Relaxed structures from a DFT study of these cases:
- solid In(C9H11F6N2O)(Me)2 (C9H11F6N2O has SMILES CN(C)CCN=C(C=C([O-])C(F)(F)F)C(F)(F)F); molecular crystal, 4 formula units per primitive cell, an ordered model of a disordered crystal
- gaseous In(C9H11F6N2O)(Me)2 (C9H11F6N2O has SMILES CN(C)CCN=C(C=C([O-])C(F)(F)F)C(F)(F)F); 4 formula units per primitive cell, an ordered model of a disordered crystal

They can include metastable forms, forms that only their symmetry keeps from distorting, and reference structures, such as a clean host or a free molecule. Many lattices were held, and may come from another functional.

The crystal (InC11H17N2OF6), relaxed in rev-vdW-DF2 with the lattice free:
{"group": "P2_1/c", "cell": {"a": 10.457, "b": 10.987, "c": 15.974, "beta": 122.39}, "sites": [["C", "4e", 0.016, 0.1971, 0.5358], ["C", "4e", 0.0231, 0.6071, 0.8425], ["C", "4e", 0.0839, 0.0231, 0.1428], ["C", "4e", 0.1841, 0.6765, 0.2753], ["C", "4e", 0.2412, 0.662, 0.0026], ["C", "4e", 0.3142, 0.7418, 0.5833], ["C", "4e", 0.321, 0.1352, 0.9751], ["C", "4e", 0.3344, 0.2273, 0.4614], ["C", "4e", 0.387, 0.5298, 0.6003], ["C", "4e", 0.3925, 0.0917, 0.0718], ["C", "4e", 0.4888, 0.5518, 0.7135], ["F", "4e", 0.203, 0.169, 0.4387], ["F", "4e", 0.353, 0.2047, 0.3848], ["F", "4e", 0.3896, 0.124, 0.7632], ["F", "4e", 0.4139, 0.6069, 0.7514], ["F", "4e", 0.4497, 0.17, 0.5429], ["F", "4e", 0.4529, 0.553, 0.2336], ["H", "4e", 0.0122, 0.515, 0.8663], ["H", "4e", 0.016, 0.1083, 0.5029], ["H", "4e", 0.0197, 0.7319, 0.521], ["H", "4e", 0.0823, 0.5757, 0.6534], ["H", "4e", 0.0857, 0.7183, 0.2098], ["H", "4e", 0.089, 0.04, 0.0768], ["H", "4e", 0.089, 0.1372, 0.7185], ["H", "4e", 0.0997, 0.6017, 0.8153], ["H", "4e", 0.1322, 0.2176, 0.5969], ["H", "4e", 0.1863, 0.0613, 0.208], ["H", "4e", 0.2259, 0.6006, 0.2516], ["H", "4e", 0.2462, 0.573, 0.0371], ["H", "4e", 0.2567, 0.7397, 0.6245], ["H", "4e", 0.2744, 0.7449, 0.313], ["H", "4e", 0.3049, 0.6525, 0.9659], ["H", "4e", 0.4318, 0.7302, 0.1363], ["H", "4e", 0.4604, 0.1563, 0.1307], ["In", "4e", 0.1166, 0.6052, 0.3728], ["N", "4e", 0.084, 0.6936, 0.9256], ["N", "4e", 0.3077, 0.6208, 0.5418], ["O", "4e", 0.2395, 0.079, 0.8936]]}

A free molecule (11 C, 6 F, 17 H, 1 In, 2 N and 1 O atoms), relaxed in rev-vdW-DF2:
38
pbc="F F F"
H -2.385 0.34 -2.939
H -1.359 -2.458 0.886
H 0.003 -2.698 -0.212
H 2.955 -1.526 2.853
H 1.852 -0.173 3.271
H 3.253 0.118 2.201
H 2.862 -2.439 0.492
H 3.277 -0.766 -0.005
H 1.847 -1.558 -0.701
H 0.851 -2.735 2.037
H -0.034 -1.252 2.489
H -0.87 2.602 2.547
H 0.667 2.007 3.24
H -0.75 0.919 3.118
H 2.715 1.747 -0.727
H 1.378 2.716 -1.409
H 1.542 0.993 -1.847
F -1.879 3.914 -2.409
F -3.782 3.322 -1.488
F -3.174 2.451 -3.411
F -0.519 -2.596 -2.431
F -2.385 -2.898 -1.295
F -2.418 -1.843 -3.205
O -1.522 2.147 -0.29
C -1.929 0.473 -1.964
C -1.982 1.751 -1.405
C -1.433 -0.68 -1.311
N -0.782 -0.711 -0.165
C -2.712 2.856 -2.192
C -1.701 -1.999 -2.064
C -0.447 -1.979 0.491
C 2.469 -0.605 2.472
C 2.446 -1.45 0.213
C 0.5 -1.749 1.663
C -0.201 1.734 2.625
C 1.66 1.723 -1.033
N 1.633 -0.886 1.299
In 0.353 1.186 0.607

A free molecule (11 C, 6 F, 17 H, 1 In, 2 N and 1 O atoms), relaxed in rev-vdW-DF2:
38
pbc="F F F"
H -2.372 0.383 -2.95
H -1.434 -2.405 0.904
H -0.081 -2.698 -0.192
H 1.85 -0.219 3.28
H 3.256 0.033 2.205
H 2.912 -1.602 2.856
H 2.782 -2.515 0.5
H 3.249 -0.857 0.001
H 1.794 -1.604 -0.692
H 0.769 -2.745 2.054
H -0.071 -1.235 2.5
H -0.792 0.943 3.089
H -0.798 2.64 2.551
H 0.685 1.939 3.261
H 1.479 2.703 -1.372
H 1.578 0.982 -1.84
H 2.77 1.669 -0.697
F -1.685 3.894 -2.549
F -3.593 3.51 -1.529
F -3.142 2.505 -3.427
F -2.475 -2.832 -1.266
F -2.474 -1.803 -3.191
F -0.601 -2.608 -2.407
O -1.459 2.194 -0.32
C -1.912 0.513 -1.976
C -1.924 1.799 -1.433
C -1.452 -0.647 -1.31
N -0.802 -0.687 -0.164
C -2.596 2.923 -2.247
C -1.762 -1.966 -2.048
C -0.507 -1.959 0.505
C 2.452 -0.667 2.478
C 2.397 -1.513 0.221
C 0.447 -1.751 1.676
C -0.185 1.731 2.623
C 1.718 1.693 -1.012
N 1.605 -0.923 1.308
In 0.376 1.182 0.608
